Relaxed structures from a DFT study of interstitial H at the perfect screw dislocation in Si (Fd-3m)

They can include metastable forms and reference structures, such as a clean host or a free molecule. Learned potentials proposed many of the starting structures, and made any amorphous part.

The defect in the dipole's cell (HSi576, charge -1), relaxed in r2SCAN:
577
Lattice="20.3435 -18.8596 1.9249 19.8426 18.8596 -1.9245 0 0 15.3992" pbc="T T T"
Si 28.891 9.811 -0.956
Si 13.284 8.968 -0.681
Si 26.657 9.07 -0.733
Si 13.28 6.612 -0.622
Si 24.413 13.008 -0.572
Si 17.763 5.876 -0.46
Si 24.435 5.932 -0.538
Si 19.982 6.683 -0.451
Si 19.974 9.04 -0.489
Si 15.505 9.773 -0.544
Si 22.196 9.845 -0.534
Si 15.504 12.131 -0.505
Si 22.189 12.203 -0.48
Si 17.724 12.933 -0.435
Si 17.791 3.522 -0.325
Si 17.709 15.289 -0.3
Si 19.917 16.105 -0.284
Si 13.569 -0.454 0.045
Si 15.733 0.363 -0.035
Si 39.06 0.385 0.015
Si 19.852 18.457 -0.039
Si 5.597 0.442 0.081
Si 28.756 0.514 0.266
Si 13.503 -2.813 0.354
Si 5.487 2.787 0.358
Si 34.521 3.465 0.394
Si 26.743 -2.635 0.499
Si 32.302 2.638 0.516
Si 11.319 -3.703 0.641
Si 7.719 3.513 0.607
Si 11.306 -6.023 0.716
Si 7.712 5.888 0.703
Si 30.015 6.664 0.846
Si 29.149 -9.026 0.921
Si 29.137 -6.665 0.865
Si 30.022 9.023 0.92
Si 9.055 -6.689 1.043
Si 9.929 9.019 0.976
H 29.02 -3.812 1.114
Si 9.928 6.656 1.052
Si 31.354 -5.882 1.209
Si 27.752 3.675 1.239
Si 27.764 5.995 1.167
Si 12.164 9.767 1.201
Si 25.547 9.847 1.24
Si 31.385 -3.504 1.323
Si 12.204 2.678 1.349
Si 14.409 5.845 1.349
Si 25.545 12.212 1.303
Si 6.764 -2.665 1.379
Si 16.633 6.646 1.441
Si 23.324 6.708 1.402
Si 16.626 9.002 1.397
Si 23.318 9.065 1.374
Si 18.847 9.806 1.437
Si 14.385 12.914 1.411
Si 4.546 -3.488 1.504
Si 25.558 2.805 1.513
Si 14.425 3.487 1.491
Si 21.104 5.903 1.48
Si 18.839 12.162 1.484
Si 21.057 12.968 1.47
Si 33.611 -2.808 1.572
Si 10.284 -0.55 1.601
Si 18.915 2.736 1.633
Si 21.127 3.547 1.608
Si 21.032 15.322 1.613
Si 33.478 -0.464 1.83
Si 25.491 0.454 1.809
Si 16.78 -0.431 1.948
Si 23.332 -0.379 1.897
Si 2.198 0.417 1.91
Si 12.404 0.353 1.88
Si 18.986 0.385 1.895
Si 35.699 0.359 1.921
Si 6.676 -0.339 2.029
Si 19.157 -16.123 2.183
Si 21.368 -15.307 2.203
Si 21.267 -3.536 2.192
Si 16.829 -2.785 2.178
Si 23.474 -2.724 2.221
Si 21.347 -12.952 2.331
Si 19.088 -6.7 2.332
Si 21.305 -5.891 2.341
Si 14.618 -3.59 2.285
Si 35.657 2.703 2.269
Si 4.362 3.576 2.285
Si 16.88 -12.223 2.373
Si 23.564 -12.15 2.406
Si 16.875 -9.864 2.421
Si 23.564 -9.794 2.435
Si 19.096 -9.057 2.377
Si 14.63 -5.946 2.416
Si 28.174 -3.577 2.432
Si 14.657 -13.031 2.464
Si 25.789 -6.635 2.514
Si 10.153 -2.775 2.509
Si 12.413 -9.094 2.621
Si 25.78 -8.986 2.573
Si 12.416 -6.745 2.628
Si 31.153 3.471 2.559
Si 8.813 2.869 2.654
Si 31.152 5.837 2.695
Si 28.027 -5.92 2.757
Si 28.81 0.531 2.79
Si 8.71 0.563 2.93
Si 28.893 9.824 2.9
Si 7.935 -5.869 3.035
Si 11.059 5.851 3.046
Si 32.51 -6.741 3.123
Si 28.907 2.84 3.072
Si 26.663 9.068 3.144
Si 7.946 -3.499 3.155
Si 11.062 3.484 3.182
Si 13.284 6.637 3.234
Si 26.663 6.71 3.153
Si 13.279 9 3.175
Si 30.314 -2.801 3.318
Si 24.439 5.93 3.325
Si 15.506 9.781 3.308
Si 22.192 9.838 3.314
Si 15.5 12.137 3.345
Si 24.409 12.998 3.267
Si 24.456 3.576 3.444
Si 17.756 5.869 3.388
Si 19.977 6.677 3.395
Si 19.971 9.033 3.359
Si 22.187 12.196 3.368
Si 17.719 12.941 3.419
Si 34.74 -3.59 3.48
Si 3.397 -2.718 3.487
Si 15.563 2.698 3.472
Si 17.78 3.512 3.521
Si 36.944 -2.786 3.572
Si 26.767 -0.368 3.646
Si 22.245 2.766 3.553
Si 17.705 15.297 3.56
Si 19.913 16.109 3.575
Si 3.242 -0.377 3.824
Si 20.101 -0.403 3.847
Si 36.878 -0.431 3.794
Si 15.604 0.355 3.824
Si 22.291 0.415 3.814
Si 39.083 0.386 3.841
Si 19.833 18.459 3.837
Si 13.379 -0.46 3.927
Si 5.407 0.437 3.9
Si 32.502 0.352 3.877
Si 22.496 -16.093 4.102
Si 18.031 -15.345 4.141
Si 17.948 -3.57 4.118
Si 20.159 -2.755 4.091
Si 24.667 -3.484 4.183
Si 13.488 -2.805 4.203
Si 26.921 -2.707 4.216
Si 30.388 -0.559 4.153
Si 5.473 2.796 4.21
Si 18.008 -12.988 4.276
Si 24.689 -12.93 4.334
Si 20.228 -12.179 4.266
Si 20.223 -9.821 4.305
Si 22.445 -9.015 4.344
Si 15.754 -6.729 4.328
Si 22.439 -6.655 4.291
Si 17.972 -5.925 4.251
Si 34.521 3.488 4.255
Si 13.538 -12.247 4.435
Si 15.756 -9.086 4.362
Si 24.66 -5.845 4.385
Si 32.303 2.677 4.395
Si 26.911 -12.147 4.506
Si 13.538 -9.893 4.499
Si 26.914 -9.792 4.516
Si 11.257 -3.529 4.455
Si 7.658 3.686 4.495
Si 11.265 -5.904 4.553
Si 7.671 6.005 4.57
Si 29.154 -6.711 4.723
Si 30.02 6.644 4.686
Si 29.15 -9.06 4.783
Si 9.937 9.015 4.837
Si 30.019 9.009 4.763
Si 9.05 -6.671 4.901
Si 9.926 6.66 4.904
Si 31.407 -6.026 5.043
Si 27.805 5.872 5.028
Si 31.476 -3.707 5.15
Si 27.816 3.495 5.118
Si 12.164 9.773 5.083
Si 25.532 9.87 5.087
Si 6.772 -2.697 5.2
Si 12.212 2.649 5.227
Si 14.408 5.833 5.197
Si 16.627 9 5.246
Si 23.313 9.066 5.225
Si 25.531 12.224 5.156
Si 4.552 -3.504 5.342
Si 14.432 3.47 5.344
Si 21.097 5.906 5.329
Si 16.631 6.641 5.291
Si 23.315 6.709 5.252
Si 18.85 9.806 5.285
Si 18.844 12.163 5.331
Si 14.387 12.91 5.272
Si 21.064 12.973 5.318
Si 33.642 -2.818 5.421
Si 25.587 2.763 5.359
Si 8.69 0.532 5.452
Si 18.906 2.736 5.478
Si 21.118 3.55 5.453
Si 21.043 15.329 5.461
Si 25.705 0.411 5.615
Si 33.67 -0.456 5.709
Si 6.571 -0.372 5.733
Si 23.47 -0.38 5.736
Si 18.966 0.384 5.719
Si 16.777 -0.435 5.75
Si 2.197 0.416 5.809
Si 35.832 0.361 5.78
Si 12.299 0.323 5.873
Si 19.167 -16.123 6.028
Si 21.378 -15.312 6.049
Si 21.303 -3.53 6.04
Si 16.82 -2.786 6.017
Si 14.611 -3.597 6.129
Si 23.529 -2.724 6.066
Si 35.678 2.702 6.111
Si 4.359 3.577 6.141
Si 21.356 -12.956 6.179
Si 16.884 -12.212 6.225
Si 19.1 -9.049 6.23
Si 19.093 -6.693 6.186
Si 21.313 -5.886 6.192
Si 14.664 -13.016 6.325
Si 23.575 -12.151 6.256
Si 16.879 -9.855 6.274
Si 23.569 -9.794 6.285
Si 25.793 -6.646 6.35
Si 14.629 -5.951 6.256
Si 12.406 -9.094 6.443
Si 25.796 -9.009 6.418
Si 12.407 -6.736 6.429
Si 28.034 -3.502 6.351
Si 8.822 2.755 6.362
Si 31.126 3.476 6.437
Si 10.161 -2.884 6.501
Si 28.02 -5.865 6.557
Si 31.136 5.845 6.554
Si 30.366 -0.582 6.669
Si 28.89 9.81 6.743
Si 10.266 -0.579 6.778
Si 7.918 -5.865 6.894
Si 11.043 5.843 6.894
Si 32.507 -6.733 7.026
Si 7.915 -3.499 7.033
Si 30.27 -2.891 6.954
Si 11.03 3.476 7.008
Si 26.655 6.718 6.952
Si 13.286 8.964 7.024
Si 26.656 9.068 6.964
Si 28.916 2.749 7.071
Si 13.28 6.609 7.08
Si 24.413 13.009 7.128
Si 17.762 5.876 7.239
Si 24.44 5.917 7.159
Si 19.981 6.683 7.247
Si 19.974 9.04 7.21
Si 15.506 9.771 7.159
Si 22.195 9.847 7.165
Si 15.504 12.129 7.198
Si 22.189 12.204 7.22
Si 34.734 -3.596 7.342
Si 3.417 -2.72 7.33
Si 15.579 2.706 7.33
Si 24.455 3.559 7.277
Si 17.723 12.933 7.268
Si 36.936 -2.785 7.437
Si 22.24 2.762 7.389
Si 17.789 3.522 7.373
Si 17.709 15.288 7.41
Si 19.917 16.105 7.422
Si 32.396 0.318 7.579
Si 22.291 0.408 7.611
Si 13.567 -0.454 7.743
Si 3.372 -0.375 7.683
Si 20.082 -0.404 7.669
Si 26.667 -0.381 7.679
Si 36.875 -0.433 7.695
Si 15.731 0.364 7.663
Si 39.063 0.387 7.717
Si 19.852 18.457 7.663
Si 5.596 0.443 7.782
Si 20.158 -2.756 7.926
Si 22.49 -16.089 7.963
Si 18.043 -15.338 7.987
Si 17.944 -3.565 7.959
Si 28.784 0.527 7.986
Si 18.016 -12.984 8.124
Si 20.233 -12.177 8.112
Si 22.44 -6.661 8.141
Si 17.964 -5.921 8.099
Si 24.653 -3.503 8.062
Si 13.498 -2.813 8.052
Si 5.487 2.788 8.058
Si 34.526 3.468 8.093
Si 24.691 -12.927 8.194
Si 20.225 -9.822 8.152
Si 15.751 -9.083 8.213
Si 22.446 -9.017 8.194
Si 15.745 -6.726 8.179
Si 24.663 -5.861 8.233
Si 26.882 -2.706 8.195
Si 32.307 2.645 8.217
Si 13.525 -12.233 8.288
Si 13.524 -9.869 8.347
Si 11.315 -3.705 8.339
Si 7.718 3.512 8.308
Si 26.906 -12.125 8.405
Si 26.91 -9.774 8.395
Si 11.305 -6.024 8.415
Si 7.711 5.888 8.404
Si 30.015 6.665 8.545
Si 29.147 -9.032 8.625
Si 29.144 -6.666 8.554
Si 30.021 9.024 8.62
Si 9.054 -6.69 8.742
Si 9.923 9.023 8.681
Si 9.926 6.657 8.755
Si 31.361 -5.901 8.902
Si 27.751 3.679 8.937
Si 27.763 5.999 8.866
Si 12.161 9.764 8.903
Si 25.547 9.846 8.938
Si 31.349 -3.526 9.009
Si 12.204 2.675 9.05
Si 25.546 12.211 9.001
Si 6.764 -2.665 9.079
Si 14.41 5.844 9.051
Si 16.633 6.645 9.141
Si 23.324 6.707 9.093
Si 16.627 9.001 9.098
Si 23.318 9.064 9.069
Si 18.848 9.806 9.137
Si 14.377 12.913 9.111
Si 4.547 -3.487 9.204
Si 25.564 2.79 9.213
Si 14.425 3.486 9.191
Si 21.104 5.902 9.176
Si 18.839 12.161 9.185
Si 21.057 12.969 9.17
Si 33.584 -2.807 9.256
Si 10.284 -0.551 9.3
Si 18.913 2.735 9.329
Si 21.126 3.545 9.302
Si 21.035 15.322 9.314
Si 33.473 -0.462 9.527
Si 25.499 0.429 9.513
Si 16.778 -0.432 9.644
Si 23.332 -0.382 9.597
Si 2.198 0.418 9.611
Si 12.404 0.352 9.579
Si 18.984 0.385 9.588
Si 35.697 0.357 9.622
Si 6.676 -0.339 9.728
Si 19.16 -16.121 9.884
Si 21.37 -15.304 9.903
Si 21.276 -3.539 9.886
Si 16.824 -2.786 9.868
Si 23.488 -2.725 9.921
Si 21.349 -12.949 10.032
Si 19.088 -6.7 10.031
Si 21.306 -5.893 10.04
Si 14.614 -3.591 9.98
Si 35.655 2.701 9.969
Si 4.362 3.578 9.985
Si 16.882 -12.221 10.072
Si 23.567 -12.145 10.107
Si 16.875 -9.863 10.121
Si 23.567 -9.786 10.137
Si 19.097 -9.057 10.077
Si 14.629 -5.946 10.115
Si 14.659 -13.028 10.164
Si 25.79 -6.622 10.211
Si 10.153 -2.775 10.208
Si 12.413 -9.094 10.321
Si 25.787 -8.978 10.276
Si 12.415 -6.745 10.327
Si 28.027 -3.487 10.275
Si 31.152 3.475 10.259
Si 28.026 -5.856 10.416
Si 8.814 2.869 10.354
Si 31.151 5.841 10.396
Si 28.798 0.553 10.507
Si 8.711 0.562 10.63
Si 28.893 9.826 10.599
Si 7.935 -5.869 10.735
Si 11.06 5.849 10.745
Si 32.503 -6.744 10.829
Si 28.902 2.86 10.779
Si 26.663 9.071 10.842
Si 7.947 -3.5 10.854
Si 11.062 3.483 10.881
Si 13.284 6.637 10.934
Si 26.662 6.714 10.852
Si 13.277 9 10.877
Si 30.235 -2.785 10.958
Si 24.435 5.938 11.015
Si 15.505 9.781 11.007
Si 22.193 9.837 11.011
Si 15.495 12.138 11.047
Si 24.41 12.997 10.966
Si 24.448 3.588 11.13
Si 17.758 5.868 11.087
Si 19.978 6.676 11.093
Si 19.972 9.032 11.057
Si 22.189 12.195 11.066
Si 17.716 12.941 11.118
Si 34.702 -3.591 11.179
Si 3.399 -2.718 11.187
Si 15.564 2.697 11.171
Si 22.24 2.769 11.248
Si 17.78 3.512 11.219
Si 36.919 -2.787 11.27
Si 17.697 15.297 11.254
Si 19.908 16.108 11.271
Si 26.752 -0.337 11.393
Si 3.243 -0.377 11.524
Si 20.093 -0.401 11.541
Si 36.872 -0.433 11.496
Si 15.604 0.355 11.522
Si 22.282 0.418 11.508
Si 39.079 0.384 11.542
Si 19.832 18.458 11.536
Si 13.379 -0.461 11.626
Si 32.488 0.344 11.573
Si 5.408 0.438 11.6
Si 22.496 -16.092 11.802
Si 18.03 -15.346 11.842
Si 17.937 -3.571 11.807
Si 20.142 -2.755 11.774
Si 30.366 -0.56 11.85
Si 17.969 -5.926 11.949
Si 24.621 -3.483 11.911
Si 13.488 -2.806 11.901
Si 5.474 2.796 11.91
Si 18.007 -12.989 11.977
Si 24.689 -12.928 12.035
Si 20.227 -12.18 11.966
Si 20.221 -9.822 12.005
Si 22.443 -9.015 12.046
Si 15.753 -6.729 12.027
Si 22.437 -6.656 11.992
Si 34.515 3.481 11.955
Si 13.538 -12.246 12.135
Si 15.755 -9.086 12.061
Si 24.658 -5.845 12.09
Si 26.837 -2.659 12.051
Si 32.293 2.671 12.095
Si 26.911 -12.144 12.207
Si 13.538 -9.893 12.199
Si 26.911 -9.789 12.22
Si 11.258 -3.528 12.154
Si 7.659 3.687 12.194
Si 11.265 -5.903 12.252
Si 7.671 6.006 12.269
Si 29.136 -6.669 12.42
Si 30.019 6.647 12.387
Si 29.138 -9.032 12.476
Si 9.93 9.025 12.529
Si 30.02 9.011 12.463
Si 9.05 -6.671 12.601
Si 9.924 6.668 12.597
Si 31.394 -6.017 12.741
Si 27.802 5.882 12.729
Si 31.387 -3.699 12.848
Si 27.807 3.509 12.822
Si 12.158 9.782 12.779
Si 25.532 9.87 12.787
Si 6.774 -2.697 12.9
Si 12.214 2.648 12.926
Si 14.409 5.833 12.896
Si 23.314 6.712 12.949
Si 16.627 9 12.944
Si 23.313 9.068 12.922
Si 25.532 12.224 12.856
Si 4.555 -3.505 13.041
Si 14.434 3.469 13.044
Si 21.096 5.907 13.027
Si 16.633 6.641 12.99
Si 18.85 9.805 12.983
Si 18.844 12.163 13.029
Si 14.379 12.915 12.97
Si 21.064 12.971 13.016
Si 33.584 -2.82 13.117
Si 25.565 2.808 13.053
Si 8.691 0.533 13.151
Si 18.905 2.737 13.177
Si 21.117 3.552 13.152
Si 21.043 15.328 13.156
Si 25.663 0.476 13.319
Si 33.653 -0.46 13.41
Si 6.573 -0.372 13.433
Si 16.775 -0.435 13.449
Si 23.448 -0.37 13.434
Si 18.964 0.385 13.417
Si 2.196 0.415 13.509
Si 35.82 0.356 13.479
Si 12.301 0.322 13.573
Si 19.165 -16.125 13.728
Si 21.377 -15.314 13.749
Si 21.255 -3.531 13.729
Si 16.82 -2.786 13.714
Si 14.612 -3.596 13.828
Si 23.456 -2.718 13.763
Si 35.672 2.697 13.811
Si 4.359 3.576 13.84
Si 21.354 -12.957 13.88
Si 16.881 -12.216 13.925
Si 19.096 -9.052 13.929
Si 19.089 -6.696 13.885
Si 21.307 -5.886 13.892
Si 14.659 -13.021 14.025
Si 23.573 -12.151 13.957
Si 16.876 -9.858 13.973
Si 23.566 -9.794 13.986
Si 14.63 -5.951 13.956
Si 12.407 -9.093 14.143
Si 25.792 -9.006 14.121
Si 12.407 -6.735 14.129
Si 25.786 -6.643 14.057
Si 27.962 -3.461 14.112
Si 8.823 2.756 14.061
Si 31.118 3.471 14.137
Si 10.164 -2.884 14.202
Si 28.001 -5.838 14.274
Si 31.134 5.841 14.253
Si 30.351 -0.602 14.368
Si 10.267 -0.578 14.478
Si 7.918 -5.864 14.594
Si 11.043 5.846 14.588
Si 32.495 -6.722 14.731
Si 7.917 -3.498 14.733
Si 30.229 -2.903 14.705
Si 11.031 3.478 14.704
Si 26.654 6.722 14.656
Si 28.907 2.742 14.767
Si 34.717 -3.592 15.033
Si 3.417 -2.72 15.027
Si 15.581 2.706 15.03
Si 24.445 3.58 14.982
Si 36.925 -2.785 15.126
Si 22.235 2.768 15.091
Si 26.614 -0.344 15.346
Si 32.382 0.308 15.282
Si 22.282 0.415 15.316
Si 3.373 -0.376 15.382
Si 20.076 -0.402 15.371
Si 36.871 -0.435 15.392
Si 20.144 -2.753 15.631
Si 22.49 -16.091 15.663
Si 18.039 -15.341 15.686
Si 17.936 -3.565 15.661
Si 24.577 -3.49 15.728
Si 18.013 -12.987 15.823
Si 20.23 -12.179 15.811
Si 22.438 -6.659 15.841
Si 17.963 -5.922 15.8
Si 24.691 -12.928 15.893
Si 20.222 -9.824 15.852
Si 15.75 -9.085 15.913
Si 22.442 -9.017 15.894
Si 15.745 -6.727 15.879
Si 24.655 -5.849 15.935
Si 13.522 -12.236 15.988
Si 13.523 -9.87 16.047
Si 26.906 -12.124 16.103
Si 26.912 -9.773 16.094
